Relaxed point defects in SO2F2 (P41212)

Each is one defect in a periodic cell, named by the atoms that it adds and removes. Nearby atoms may have rearranged, and its site needn't be the most stable one. Unless it was free, the lattice is the bulk crystal's, which may come from another functional.

One interstitial H atom (F32HO32S16, charge +1), loosely relaxed in r2SCAN+rVV10:
81
Lattice="10.1101 0 0 0 10.1101 0 0 0 11.0781" pbc="T T T"
S 0.337 5.443 0.034
O 6.671 0.078 0.448
O 6.562 4.951 0.462
O 1.628 10.002 0.493
F 4.182 4.839 0.567
O 1.489 4.993 0.702
F 9.236 5.005 0.887
F 9.387 9.852 0.851
F 4.364 10.094 1.045
F 2.71 2.503 1.341
F 8.032 2.479 1.531
F 3.046 7.514 1.646
F 8.057 7.463 1.637
O 5.79 2.626 2.352
O 0.791 7.572 2.425
O 5.793 7.646 2.368
S 7.116 2.918 2.698
S 7.104 7.972 2.744
S 2.48 2.949 2.762
S 2.096 7.944 2.784
O 1.052 2.751 2.957
O 3.091 4.158 3.069
O 7.582 4.157 3.167
O 2.475 9.217 3.233
O 7.54 9.241 3.151
F 3.158 1.789 3.464
F 7.617 1.84 3.687
F 2.615 6.908 3.819
F 7.571 6.955 3.819
H 0.509 3.112 3.951
F 10.054 5.663 4.389
F 0.113 0.55 4.554
F 5.204 5.746 4.676
F 5.375 0.682 4.825
O 9.99 3.372 4.965
O 5.207 3.418 5.179
O 9.998 8.358 5.152
O 5.124 8.453 5.207
S 9.631 4.676 5.47
S 4.722 4.649 5.645
S 9.663 9.645 5.595
S 4.731 9.7 5.713
O 3.374 4.901 5.956
O 8.356 4.934 5.953
O 3.405 10.081 5.974
O 8.377 10.072 5.958
F 0.578 5.038 6.497
F 0.534 10.052 6.715
F 5.583 5.096 6.843
F 5.574 10.015 6.969
F 1.887 2.54 7.234
F 1.855 7.554 7.243
F 6.931 2.534 7.363
F 6.92 7.638 7.47
O 4.192 2.429 7.82
O 9.269 2.543 7.805
O 4.16 7.476 7.831
O 9.265 7.551 7.879
S 2.92 2.095 8.305
S 8.045 2.115 8.348
S 2.889 7.135 8.316
S 8.031 7.18 8.438
O 2.537 0.834 8.785
O 7.778 0.814 8.798
O 2.526 5.868 8.801
O 7.724 5.882 8.876
F 2.507 3.142 9.366
F 2.468 8.181 9.368
F 7.646 3.098 9.468
F 5.191 4.534 9.62
F 7.682 8.169 9.567
F 0.071 9.61 9.792
F 0.056 4.483 9.937
F 4.971 9.526 9.978
O 5.03 1.714 10.618
O 5.139 6.735 10.551
O 0.125 6.756 10.67
O 0.093 1.674 10.786
S 5.408 5.399 10.882
S 0.4 0.327 11.048
S 5.397 0.431 11.06

One interstitial H atom (F32HO32S16, charge -1), loosely relaxed in r2SCAN+rVV10:
81
Lattice="10.1101 0 0 0 10.1101 0 0 0 11.0781" pbc="T T T"
S 0.401 0.361 0.021
S 5.457 5.48 0
S 0.345 5.546 0.131
O 6.773 5.122 0.327
O 6.775 10.018 0.313
O 1.657 5.156 0.437
O 1.66 10.063 0.49
F 4.479 9.875 0.93
F 9.455 10.023 1.048
F 4.532 4.981 1.135
F 9.542 5.094 1.295
F 3.15 2.412 1.719
F 8.223 2.448 1.711
F 8.268 7.633 1.934
F 3.157 7.381 2.038
O 0.845 2.723 2.233
O 5.912 2.532 2.271
O 5.958 7.318 2.383
O 0.834 7.652 2.46
S 2.124 2.967 2.74
S 7.177 2.911 2.75
S 7.098 7.968 2.885
S 2.085 7.991 2.988
O 2.588 4.218 3.182
O 7.507 4.216 3.154
O 7.153 9.325 3.218
O 2.526 9.276 3.33
F 9.946 0.333 3.818
F 2.438 1.936 3.846
F 7.591 1.946 3.864
F 7.625 7.138 4.078
F 2.401 7.041 4.168
F 4.938 0.573 4.354
F 5.055 5.614 4.48
F 0.002 5.667 4.498
O 0.025 3.333 4.992
O 4.996 3.303 5.059
O 4.902 8.403 5.074
O 0.05 8.557 5.237
H 0.954 0.627 5.496
S 4.633 4.57 5.538
S 9.724 4.569 5.514
S 4.65 9.71 5.517
S 9.98 9.954 5.523
O 8.709 0.436 5.832
O 3.358 4.914 6.011
O 8.434 4.854 5.986
O 3.464 0.015 6.144
F 5.836 0.047 6.396
F 0.627 4.99 6.6
F 5.663 5.003 6.602
F 7.105 2.451 7.039
F 2.022 7.534 6.997
F 7.354 7.695 6.977
F 1.951 2.366 7.143
F 0.367 9.839 7.226
O 4.202 2.556 7.896
O 9.334 2.615 7.903
O 4.243 7.469 7.855
O 9.416 7.032 8.008
S 8.061 2.116 8.207
S 8.035 7.063 8.215
S 2.91 7.183 8.197
S 2.928 2.141 8.317
O 7.262 5.958 8.61
O 7.758 0.832 8.677
O 2.482 5.959 8.733
O 2.651 0.91 8.92
F 2.401 8.302 9.127
F 7.405 3.123 9.203
F 2.338 3.252 9.218
F 7.692 8.22 9.184
F 5.054 9.49 9.819
F 4.932 4.483 10.016
F 10.073 9.505 9.984
F 9.884 4.548 10.172
O 5.133 1.617 10.639
O 0.092 1.667 10.687
O 5.038 6.764 10.704
O 10.069 6.836 10.824
S 5.497 0.306 10.976

One interstitial H atom (F32HO32S16, atomic moments summing to 0.8 μB), loosely relaxed in r2SCAN+rVV10:
81
Lattice="10.1101 0 0 0 10.1101 0 0 0 11.0781" pbc="T T T"
S 0.342 5.442 0.061
O 1.655 0.041 0.391
O 1.668 5.116 0.387
O 6.81 5.058 0.392
O 6.73 10.107 0.437
F 9.495 0.037 1.117
F 4.436 0.054 1.078
F 4.532 5.07 1.098
F 3.111 2.63 1.324
F 9.575 5.142 1.299
F 3.133 7.589 1.54
F 8.142 2.582 1.554
F 8.177 7.6 1.579
O 0.899 2.557 2.203
O 0.851 7.593 2.234
O 5.873 2.497 2.291
O 5.918 7.571 2.342
S 2.206 2.943 2.539
S 7.146 2.938 2.685
S 2.135 7.964 2.661
S 7.208 7.966 2.727
O 2.573 4.191 3.06
O 2.479 9.234 3.145
O 7.445 4.222 3.156
O 7.549 9.243 3.196
F 2.799 1.854 3.464
F 7.717 1.911 3.702
F 2.634 6.916 3.676
F 7.758 6.931 3.731
F 5.124 0.605 4.437
F 5.13 5.673 4.483
F 0.221 0.666 4.783
O 10.092 3.488 4.784
O 0.065 8.399 5.031
O 5.045 3.369 5.087
O 4.888 8.429 5.061
H 9.883 2.599 5.161
F 0.619 5.638 5.252
S 4.647 4.64 5.526
S 4.57 9.725 5.488
S 9.744 9.589 5.626
O 3.291 0.05 5.869
O 3.343 4.983 5.915
O 8.415 9.916 5.929
S 9.851 4.593 6.015
O 8.504 5.047 5.98
F 5.556 0.017 6.611
F 5.607 5.093 6.652
F 0.504 9.878 6.868
F 1.862 2.485 7.164
F 6.849 2.479 7.155
F 1.857 7.491 7.335
F 6.832 7.64 7.292
O 9.178 2.242 7.547
F 0.338 5.19 7.513
O 4.15 2.548 7.836
O 9.149 7.646 7.828
O 4.162 7.755 7.861
S 7.927 1.995 8.146
S 2.889 2.114 8.267
S 2.978 7.182 8.35
S 7.91 7.197 8.307
O 2.593 0.819 8.719
O 7.538 0.759 8.676
O 7.619 5.888 8.714
O 2.846 5.857 8.781
F 7.674 3.086 9.201
F 2.356 3.119 9.31
F 7.465 8.151 9.441
F 2.425 8.101 9.467
F 5.016 4.416 10.03
F 4.96 9.486 10.029
F 9.974 9.373 10.09
F 9.878 4.305 10.27
O 10.097 1.606 10.491
O 5.171 1.686 10.564
O 5.193 6.729 10.586
O 10.044 6.662 10.582
S 0.36 0.371 11.044
S 5.468 0.407 11.06
S 5.528 5.451 11.056

N in place of one O atom (F32NO31S16, charge -1), loosely relaxed in r2SCAN+rVV10:
80
Lattice="10.1101 0 0 0 10.1101 0 0 0 11.0781" pbc="T T T"
S 5.446 0.397 0.022
O 1.628 5.007 0.395
O 1.676 0.017 0.461
O 6.712 5.135 0.497
O 6.693 10.073 0.49
F 9.41 4.564 0.656
F 4.381 4.988 0.964
F 4.399 0.079 1.11
F 9.5 10.03 1.094
F 3 7.691 1.382
F 2.977 2.478 1.518
F 8.161 7.567 1.627
F 8.17 2.332 1.716
O 5.884 2.568 2.331
O 0.809 7.609 2.34
O 5.878 7.601 2.308
O 0.789 2.723 2.467
S 2.122 8.007 2.615
S 2.144 2.954 2.723
S 7.165 7.985 2.722
S 7.186 2.877 2.76
O 2.515 9.245 3.142
O 2.682 4.176 3.159
O 7.607 4.155 3.159
O 7.503 9.259 3.196
F 2.766 6.913 3.516
F 2.651 1.863 3.701
F 7.654 6.953 3.77
F 7.569 1.89 3.888
F 5.103 0.618 4.44
F 0.065 5.6 4.391
F 0.038 0.587 4.479
F 5.212 5.694 4.538
O 5.084 3.395 5.146
O 10.076 3.359 5.195
O 0.048 8.424 5.19
O 5.051 8.456 5.151
S 9.7 4.666 5.532
S 4.629 9.739 5.53
S 4.682 4.669 5.569
S 9.711 9.697 5.574
O 3.374 5.034 5.917
O 8.412 5.066 5.918
O 3.32 10.08 5.895
O 8.394 10.001 5.951
F 5.58 0.146 6.635
F 0.588 5.201 6.585
F 0.545 0.128 6.669
F 5.617 5.119 6.715
F 6.928 7.661 7.345
F 1.85 7.695 7.351
F 1.717 2.675 7.609
F 6.776 2.708 7.727
O 4.084 2.644 7.799
O 9.14 2.56 7.818
O 9.242 7.503 7.89
O 4.169 7.648 7.885
S 2.924 2.141 8.412
S 2.919 7.225 8.363
S 7.973 7.163 8.375
S 8.001 2.137 8.515
O 2.711 0.788 8.698
O 2.619 5.905 8.735
O 7.675 0.814 8.844
O 7.591 5.875 8.785
F 2.482 8.155 9.503
F 7.571 8.154 9.482
F 0.202 4.479 9.618
F 2.663 2.978 9.677
F 7.767 3.045 9.742
F 5.113 4.431 9.943
F 10.105 9.363 10.024
F 4.929 9.476 10.071
N 0.043 1.769 10.496
O 5.182 1.676 10.586
O 5.09 6.73 10.572
O 10.023 6.598 10.653
S 0.375 5.299 10.911
S 0.415 0.489 11.019
S 5.458 5.461 11.042

N in place of one O atom (F32NO31S16, charge +1), loosely relaxed in r2SCAN+rVV10:
80
Lattice="10.1101 0 0 0 10.1101 0 0 0 11.0781" pbc="T T T"
S 0.4 5.529 0.098
S 5.436 5.518 0.089
O 1.523 0.347 0.329
O 6.759 5.188 0.424
O 6.686 9.94 0.355
O 1.728 5.275 0.466
F 9.376 9.671 0.681
F 4.369 10.057 0.941
F 4.522 5.039 1.236
F 9.587 5.065 1.243
F 8.255 2.376 1.77
F 3.211 2.492 1.764
F 8.21 7.446 1.905
F 3.207 7.432 1.965
O 0.874 2.624 2.204
O 5.928 2.426 2.269
O 0.86 7.718 2.262
O 5.882 7.685 2.354
S 2.12 2.973 2.75
S 7.165 2.857 2.769
S 2.097 8.033 2.848
S 7.144 8.002 2.876
O 7.473 4.17 3.15
O 2.466 4.255 3.202
O 2.484 9.331 3.219
O 7.546 9.286 3.281
F 7.589 1.917 3.919
F 2.466 1.963 3.866
F 7.457 7.023 4.027
F 9.938 5.648 4.069
F 2.329 7.097 4.052
F 5.057 0.554 4.381
F 10.054 0.664 4.532
F 5.117 5.589 4.494
O 5.013 3.265 5.027
O 10.088 3.456 5.013
O 4.909 8.379 5.043
O 9.889 8.479 5.163
S 9.704 4.773 5.316
S 4.674 4.532 5.527
S 4.622 9.678 5.484
S 9.692 9.778 5.648
O 8.468 5.119 5.883
O 3.411 4.893 6.015
O 3.392 10.102 6.007
F 0.706 5.413 6.171
O 8.522 0.125 6.285
F 5.727 10.087 6.495
F 0.759 0.036 6.581
F 5.723 4.911 6.604
F 7.084 7.503 6.882
F 2.011 7.66 7.227
F 1.905 2.604 7.279
O 9.087 2.967 7.82
O 4.219 2.495 7.874
O 4.291 7.347 7.852
O 9.267 7.415 7.851
F 6.938 1.834 7.992
S 7.919 7.144 8.126
S 2.942 2.129 8.324
S 2.982 7.077 8.281
O 2.577 0.84 8.742
S 8.167 2.366 8.657
O 2.498 5.824 8.682
O 7.434 5.942 8.662
F 7.375 8.306 9.007
F 2.507 3.117 9.43
F 2.621 8.095 9.396
O 8.548 1.161 9.493
F 7.536 3.323 9.631
F 0.201 9.225 9.743
F 4.934 9.476 9.877
F 4.936 4.477 10.13
N 9.854 1.54 10.214
F 10.07 4.414 10.177
O 5.234 1.629 10.546
O 10.02 6.743 10.676
O 5.002 6.782 10.744
S 0.272 0.212 10.807
S 5.446 0.31 10.985

N in place of one O atom (F32NO31S16, atomic moments summing to 0.7 μB), loosely relaxed in r2SCAN+rVV10:
80
Lattice="10.1101 0 0 0 10.1101 0 0 0 11.0781" pbc="T T T"
S 5.456 5.504 0.082
O 1.621 0.019 0.448
O 1.705 5.19 0.424
O 6.772 5.204 0.458
O 6.689 10.035 0.463
F 9.375 9.674 0.661
F 9.514 4.953 0.999
F 4.366 10.054 0.996
F 4.518 5.008 1.207
F 3.146 2.492 1.651
F 8.266 2.269 1.883
F 8.224 7.431 1.891
F 3.168 7.452 1.887
O 5.93 2.437 2.307
O 0.852 2.66 2.272
O 0.841 7.639 2.363
O 5.902 7.651 2.382
S 2.141 2.978 2.722
S 7.174 2.834 2.818
S 2.102 7.983 2.869
S 7.172 7.989 2.872
O 2.546 4.245 3.167
O 7.519 4.152 3.155
O 2.48 9.274 3.27
O 7.565 9.279 3.259
F 2.549 1.945 3.798
F 7.521 1.932 4.025
F 2.448 7.011 4.021
F 7.516 7.028 4.034
F 9.991 5.621 4.187
F 5.035 0.563 4.39
F 0.019 0.63 4.486
F 5.109 5.621 4.47
O 5.007 3.31 5.046
O 10.071 3.397 5.043
O 4.91 8.405 5.107
O 10.066 8.453 5.148
S 9.672 4.697 5.387
S 4.645 4.582 5.517
S 4.598 9.711 5.516
S 9.711 9.738 5.585
O 8.409 5.045 5.887
O 3.35 0.018 5.998
O 3.363 4.943 5.954
O 8.442 10.102 6.058
F 0.63 5.297 6.326
F 5.672 0.054 6.533
F 0.637 0.095 6.633
F 5.653 4.999 6.613
F 7.019 7.551 7.017
F 1.985 7.654 7.251
F 6.876 2.441 7.444
F 1.819 2.671 7.478
O 9.203 2.793 7.836
O 9.26 7.464 7.83
O 4.169 2.604 7.871
O 4.275 7.433 7.873
S 7.941 7.159 8.195
S 2.98 7.111 8.303
S 2.947 2.168 8.405
S 8.053 2.251 8.424
O 2.553 5.832 8.691
O 7.512 5.922 8.699
O 2.662 0.845 8.772
O 7.964 0.956 8.965
F 7.438 8.259 9.16
F 2.579 8.1 9.422
F 7.536 3.235 9.495
F 2.585 3.077 9.602
F 0.179 9.435 9.688
F 0.037 4.544 9.916
F 4.997 9.468 9.949
F 4.999 4.46 10.115
O 5.162 1.643 10.59
N 0.015 1.687 10.553
O 5.003 6.761 10.733
O 10.108 6.802 10.68
S 0.375 0.271 10.908
S 5.447 0.347 11.048
S 0.416 5.517 11.055

P in place of one S atom (F32O32PS15, charge -1), loosely relaxed in r2SCAN+rVV10:
80
Lattice="10.1101 0 0 0 10.1101 0 0 0 11.0781" pbc="T T T"
P 0.394 0.402 0.002
S 5.453 5.451 0
S 5.414 0.422 0.086
O 1.684 5.117 0.444
O 1.722 0.038 0.526
O 6.692 0.006 0.487
O 6.718 5.103 0.495
F 9.47 4.838 0.882
F 4.407 5.033 1.057
F 9.432 10.101 1.092
F 4.443 0.132 1.245
F 3.04 7.78 1.341
F 2.996 2.496 1.547
F 8.158 2.457 1.63
F 8.154 7.59 1.615
O 5.892 2.592 2.349
O 5.866 7.588 2.282
O 0.827 7.679 2.254
O 0.772 2.712 2.408
S 2.141 8.055 2.565
S 7.203 2.91 2.742
S 2.114 2.952 2.722
S 7.147 7.971 2.714
O 2.618 4.177 3.191
O 7.608 4.173 3.202
O 7.471 9.236 3.221
O 2.533 9.252 3.177
F 2.753 6.906 3.428
F 2.586 1.856 3.711
F 7.639 6.919 3.739
F 7.656 1.866 3.788
F 5.116 0.599 4.416
F 0.045 0.587 4.459
F 0.112 5.624 4.477
F 5.131 5.645 4.453
O 5.031 3.365 5.133
O 5.052 8.433 5.121
O 10.059 8.408 5.116
O 10.07 3.353 5.181
S 4.653 4.653 5.539
S 4.65 9.72 5.509
S 9.694 9.694 5.54
S 9.716 4.652 5.569
O 3.365 5.029 5.943
O 3.352 10.074 5.9
O 8.43 5.056 5.957
O 8.408 10.061 5.964
F 0.586 0.043 6.622
F 5.625 0.115 6.6
F 5.643 5.13 6.627
F 0.595 5.119 6.662
F 6.915 7.635 7.333
F 1.866 7.656 7.29
F 1.858 2.586 7.366
F 6.904 2.758 7.658
O 9.252 2.535 7.901
O 4.18 2.616 7.884
O 9.231 7.475 7.861
O 4.172 7.611 7.879
S 2.909 7.204 8.338
S 2.954 2.115 8.355
S 7.965 7.147 8.362
S 8.056 2.144 8.516
O 2.713 0.774 8.674
O 2.592 5.894 8.731
O 7.679 0.83 8.826
O 7.584 5.866 8.795
F 2.454 8.16 9.448
F 2.501 3.002 9.528
F 7.576 8.155 9.459
F 7.784 3.042 9.742
F 0.131 4.44 9.832
F 5.038 4.406 10.019
F 10.081 9.443 9.991
F 4.845 9.471 10.195
O 0.04 1.732 10.554
O 5.118 1.687 10.633
O 0 6.688 10.591
O 5.104 6.716 10.585
S 0.418 5.411 10.991

P in place of one S atom (F32O32PS15, charge +1), loosely relaxed in r2SCAN+rVV10:
80
Lattice="10.1101 0 0 0 10.1101 0 0 0 11.0781" pbc="T T T"
S 5.455 0.388 0.018
S 5.442 5.448 -0.001
O 6.754 0.042 0.426
O 1.78 0.222 0.419
O 1.668 5.077 0.404
O 6.731 5.083 0.422
F 4.443 4.988 1.081
F 9.486 5.002 1.054
F 4.477 10.03 1.114
F 9.5 10.064 1.107
F 3.092 2.485 1.681
F 8.185 2.469 1.677
F 3.128 7.496 1.677
F 8.174 7.518 1.702
O 5.897 2.556 2.342
O 0.834 7.61 2.304
O 0.812 2.621 2.364
O 5.883 7.613 2.354
S 2.116 7.983 2.735
S 7.186 2.921 2.766
S 2.114 2.956 2.776
S 7.172 7.974 2.783
O 2.472 9.292 3.113
O 2.501 4.238 3.2
O 7.547 4.209 3.193
O 7.531 9.264 3.208
F 2.567 1.942 3.846
F 7.653 1.917 3.839
F 2.569 7.028 3.855
F 7.631 6.975 3.864
F 5.122 0.604 4.442
F 0.054 0.611 4.462
F 0.058 5.636 4.472
F 5.105 5.655 4.463
O 5.012 3.364 5.113
O 5.017 8.427 5.107
O 10.072 8.428 5.1
O 10.071 3.353 5.153
S 4.648 4.652 5.541
S 4.655 9.719 5.524
S 9.716 9.714 5.54
S 9.706 4.647 5.562
O 3.362 10.083 5.936
O 3.356 5.008 5.964
O 8.414 5.011 5.977
O 8.432 10.074 5.983
F 0.616 0.053 6.617
F 5.647 0.07 6.611
F 0.591 5.117 6.643
F 5.644 5.108 6.626
F 1.941 2.569 7.234
F 7.032 2.575 7.22
F 1.928 7.64 7.229
F 6.975 7.629 7.211
O 4.239 2.5 7.876
O 4.218 7.538 7.884
O 9.263 7.532 7.872
O 9.287 2.463 7.984
S 2.957 2.115 8.303
S 7.972 2.115 8.349
S 2.929 7.176 8.308
S 7.973 7.172 8.295
O 2.619 0.816 8.717
O 2.565 5.888 8.732
O 7.612 5.883 8.724
O 7.588 0.834 8.774
F 2.489 3.097 9.396
F 7.481 3.129 9.403
F 2.473 8.176 9.393
F 7.514 8.174 9.374
F 4.981 4.452 9.993
F 10.024 4.483 9.964
F 4.993 9.491 10.023
F 10.042 9.515 9.956
O 5.074 1.672 10.674
O 0.25 1.787 10.65
O 5.083 6.739 10.656
O 0.039 6.761 10.651
P 0.347 0.35 11.072
S 0.384 5.461 11.06

P in place of one S atom (F32O32PS15, atomic moments summing to 0.8 μB), loosely relaxed in r2SCAN+rVV10:
80
Lattice="10.1101 0 0 0 10.1101 0 0 0 11.0781" pbc="T T T"
S 5.458 0.397 0.018
S 5.444 5.449 0
O 6.753 0.042 0.424
O 1.763 0.154 0.419
O 1.671 5.076 0.407
O 6.729 5.078 0.424
F 4.441 4.988 1.081
F 9.49 4.998 1.053
F 4.479 10.04 1.118
F 9.478 10.041 1.102
F 3.099 2.487 1.688
F 8.182 2.476 1.675
F 3.14 7.501 1.699
F 8.179 7.521 1.703
O 5.896 2.56 2.341
O 0.846 7.614 2.322
O 0.818 2.614 2.375
O 5.889 7.608 2.35
S 7.182 2.929 2.763
S 2.115 2.959 2.781
S 2.126 7.988 2.759
S 7.171 7.979 2.782
O 2.508 4.237 3.206
O 7.55 4.213 3.194
O 2.49 9.284 3.153
O 7.535 9.264 3.211
F 7.65 1.921 3.837
F 2.573 1.943 3.853
F 2.571 7.012 3.869
F 7.632 6.975 3.863
F 5.12 0.603 4.442
F 0.054 0.609 4.461
F 0.058 5.638 4.47
F 5.106 5.657 4.461
O 5.019 3.366 5.109
O 5.021 8.427 5.105
O 10.076 8.428 5.103
O 10.075 3.355 5.15
S 4.647 4.648 5.539
S 4.651 9.713 5.523
S 9.712 9.71 5.541
S 9.705 4.645 5.561
O 3.363 10.083 5.937
O 3.362 5.015 5.966
O 8.418 5.016 5.978
O 8.432 10.078 5.981
F 0.614 0.053 6.618
F 5.648 0.065 6.611
F 0.595 5.116 6.64
F 5.648 5.107 6.624
F 1.942 2.575 7.227
F 7.013 2.577 7.205
F 1.926 7.641 7.231
F 6.975 7.631 7.212
O 4.238 2.509 7.869
O 9.278 2.483 7.943
O 4.216 7.547 7.882
O 9.263 7.536 7.87
S 2.96 2.117 8.298
S 7.976 2.125 8.324
S 2.932 7.178 8.309
S 7.977 7.173 8.297
O 2.614 0.822 8.708
O 2.563 5.893 8.734
O 7.606 5.891 8.729
O 7.591 0.847 8.756
F 2.49 3.104 9.39
F 7.484 3.141 9.381
F 2.474 8.181 9.394
F 7.516 8.182 9.373
F 4.982 4.449 9.995
F 10.034 4.483 9.961
F 4.991 9.495 10.026
F 10.029 9.488 9.962
O 5.073 1.677 10.671
O 0.189 1.764 10.658
O 5.077 6.735 10.656
O 0.039 6.759 10.653
P 0.341 0.336 11.075
S 0.392 5.463 11.06

C in place of one S atom (CF32O32S15), loosely relaxed in r2SCAN+rVV10:
80
Lattice="10.1104 0 0 0 10.1104 0 0 0 11.0776" pbc="T T T"
S 0.402 5.416 0.008
O 1.484 0.434 0.268
O 6.683 0.032 0.446
O 1.689 5.059 0.435
O 6.747 5.089 0.415
F 9.489 10.019 1.012
F 4.371 10.051 1.035
F 4.462 4.994 1.082
F 9.512 4.983 1.104
F 3.092 2.49 1.707
F 8.191 2.454 1.668
F 3.118 7.512 1.66
F 8.175 7.531 1.678
O 5.906 2.552 2.334
O 0.83 7.6 2.315
O 5.89 7.626 2.345
O 0.815 2.643 2.406
S 2.11 7.995 2.731
S 7.194 2.918 2.755
S 2.116 2.975 2.805
S 7.178 7.991 2.765
O 2.463 9.302 3.102
O 2.527 4.249 3.225
O 7.566 4.202 3.178
O 7.548 9.274 3.194
F 7.656 1.914 3.835
F 2.584 7.037 3.843
F 7.642 6.984 3.843
F 2.574 1.957 3.876
F 5.126 0.604 4.439
F 0.065 0.612 4.461
F 0.068 5.642 4.474
F 5.126 5.665 4.457
O 5.035 3.378 5.119
O 5.029 8.428 5.105
O 10.085 8.434 5.115
O 10.079 3.36 5.16
S 4.665 4.664 5.541
S 4.655 9.715 5.52
S 9.717 9.719 5.542
S 9.711 4.652 5.565
O 3.364 10.082 5.926
O 3.379 5.033 5.965
O 8.425 5.026 5.979
O 8.432 10.087 5.97
F 0.61 0.069 6.623
F 5.646 0.072 6.61
F 0.601 5.123 6.646
F 5.666 5.127 6.624
F 1.96 2.575 7.204
F 7.036 2.587 7.236
F 6.979 7.643 7.234
F 1.916 7.658 7.238
O 4.252 2.527 7.853
O 4.202 7.569 7.899
O 9.269 7.552 7.884
O 9.298 2.455 7.985
S 2.978 2.117 8.275
S 7.989 2.107 8.349
S 2.917 7.197 8.321
S 7.986 7.181 8.312
O 2.645 0.818 8.677
O 2.551 5.91 8.742
O 7.621 5.892 8.732
O 7.587 0.827 8.762
F 2.495 3.097 9.372
F 7.505 3.114 9.422
F 2.451 8.196 9.406
F 7.524 8.177 9.398
F 10.049 4.373 10.037
F 4.995 4.461 9.99
F 4.98 9.515 9.968
F 9.99 9.513 10.05
O 5.056 1.692 10.637
O 0.03 6.687 10.624
O 5.089 6.746 10.657
O 0.481 1.48 10.813
C 0.18 0.185 11.074
S 5.412 0.404 11.063
S 5.46 5.459 11.075

C in place of one S atom (CF32O32S15, charge +2), loosely relaxed in r2SCAN+rVV10:
80
Lattice="10.1104 0 0 0 10.1104 0 0 0 11.0776" pbc="T T T"
C 0.16 0.161 0.012
S 0.391 5.445 0.005
O 1.511 0.472 0.18
O 1.685 5.096 0.429
O 6.751 5.097 0.41
O 6.721 0.03 0.451
F 4.405 10.045 1.035
F 4.465 4.992 1.081
F 9.507 5.018 1.101
F 9.578 9.962 1.063
F 8.18 2.444 1.678
F 3.077 2.499 1.691
F 3.112 7.507 1.657
F 8.157 7.528 1.679
O 5.893 2.551 2.347
O 0.817 7.598 2.3
O 0.8 2.674 2.369
O 5.876 7.639 2.363
S 2.1 8.001 2.711
S 7.186 2.911 2.765
S 2.109 2.989 2.789
S 7.175 7.986 2.773
O 2.423 9.332 3.043
O 7.544 4.207 3.173
O 2.502 4.273 3.208
O 7.54 9.278 3.192
F 7.638 6.989 3.849
F 2.577 7.088 3.85
F 7.648 1.924 3.851
F 2.548 1.977 3.861
F 5.12 0.592 4.436
F 0.062 0.603 4.458
F 0.069 5.625 4.47
F 5.122 5.654 4.459
O 5.018 3.367 5.124
O 5.013 8.418 5.115
O 10.071 8.425 5.118
O 10.064 3.345 5.164
S 4.664 4.662 5.542
S 4.652 9.716 5.521
S 9.717 9.719 5.542
S 9.712 4.648 5.563
O 3.349 10.069 5.919
O 3.37 5.018 5.962
O 8.414 5.01 5.97
O 8.424 10.073 5.967
F 0.602 0.065 6.624
F 5.63 0.073 6.613
F 0.59 5.116 6.646
F 5.656 5.12 6.626
F 1.979 2.555 7.207
F 7.085 2.579 7.228
F 6.985 7.641 7.228
F 1.928 7.652 7.22
O 4.272 2.5 7.865
O 9.273 7.547 7.886
O 4.209 7.55 7.903
O 9.328 2.418 8.04
S 2.987 2.112 8.283
S 2.912 7.192 8.309
S 7.983 7.18 8.305
S 7.995 2.098 8.367
O 2.662 0.808 8.705
O 2.552 5.899 8.729
O 7.636 5.881 8.715
O 7.589 0.815 8.775
F 2.5 3.088 9.376
F 7.501 3.108 9.423
F 2.443 8.188 9.394
F 7.523 8.161 9.398
F 10.042 4.403 10.036
F 4.992 4.464 9.989
F 5.016 9.511 9.969
F 9.942 9.602 10.029
O 5.097 1.688 10.641
O 0.03 6.721 10.617
O 5.098 6.75 10.659
O 0.531 1.498 10.936
S 5.445 0.394 11.064
S 5.454 5.453 11.074

C in place of one S atom (CF32O32S15, charge -1, atomic moments summing to 0.9 μB), loosely relaxed in r2SCAN+rVV10:
80
Lattice="10.1104 0 0 0 10.1104 0 0 0 11.0776" pbc="T T T"
S 5.387 0.414 0.016
O 1.579 0.144 0.363
O 1.694 5.055 0.437
O 6.741 5.094 0.433
O 6.649 0.035 0.492
F 9.531 10.061 1.028
F 4.451 5.007 1.077
F 9.511 4.957 1.075
F 4.336 10.094 1.061
F 8.193 2.437 1.645
F 3.016 2.471 1.634
F 3.06 7.619 1.578
F 8.196 7.592 1.617
O 5.918 2.557 2.336
O 0.79 7.61 2.312
O 5.917 7.635 2.3
O 0.773 2.708 2.446
S 7.22 2.897 2.737
S 2.069 8.028 2.694
S 7.206 8.008 2.716
S 2.106 2.967 2.774
O 2.597 4.214 3.203
O 7.602 4.174 3.177
O 2.425 9.302 3.155
O 7.552 9.275 3.202
F 2.609 7.002 3.734
F 2.574 1.915 3.814
F 7.674 1.883 3.812
F 7.687 6.962 3.757
F 5.128 0.597 4.418
F 0.062 0.603 4.46
F 0.088 5.625 4.485
F 5.128 5.66 4.456
O 5.034 3.376 5.123
O 5.048 8.427 5.104
O 10.076 8.426 5.124
O 10.066 3.354 5.195
S 4.66 4.661 5.54
S 4.654 9.712 5.503
S 9.712 9.715 5.543
S 9.708 4.652 5.582
O 3.356 10.071 5.892
O 3.375 5.035 5.957
O 8.422 5.047 5.981
O 8.424 10.082 5.962
F 0.601 0.065 6.624
F 5.63 0.091 6.598
F 5.658 5.132 6.625
F 0.592 5.126 6.666
F 1.918 2.574 7.265
F 7.001 2.61 7.333
F 1.885 7.677 7.261
F 6.957 7.69 7.318
O 9.297 2.419 7.934
O 4.217 2.597 7.873
O 4.174 7.607 7.902
O 9.269 7.557 7.876
S 2.971 2.109 8.306
S 2.896 7.224 8.34
S 8.016 2.069 8.382
S 8.002 7.21 8.361
O 2.711 0.778 8.64
O 2.556 5.922 8.741
O 7.591 0.791 8.762
O 7.629 5.921 8.777
F 2.477 3.026 9.442
F 2.434 8.198 9.43
F 7.602 3.062 9.495
F 7.583 8.2 9.458
F 10.087 4.331 10.02
F 5.006 4.453 9.996
F 4.955 9.514 10.004
F 10.054 9.539 10.03
O 5.055 1.699 10.638
O 0.029 6.647 10.58
O 5.094 6.743 10.642
O 0.211 1.571 10.719
C 0.35 0.332 11.075
S 0.408 5.386 11.059
S 5.46 5.461 11.076
